Relaxed crystal structures

Ce2Sn9As9 (R-3m), relaxed in PBE:
{"group": "R-3m", "cell": {"a": 4.143, "c": 105.712}, "sites": [["Ce", "6c", 0, 0, 0.3495], ["Sn", "6c", 0, 0, 0.0482], ["Sn", "6c", 0, 0, 0.404], ["Sn", "6c", 0, 0, 0.1037], ["Sn", "6c", 0, 0, 0.1979], ["Sn", "3b", 0, 0, 0.5], ["As", "3a", 0, 0, 0], ["As", "6c", 0, 0, 0.2999], ["As", "6c", 0, 0, 0.2497], ["As", "6c", 0, 0, 0.451], ["As", "6c", 0, 0, 0.1505]]}
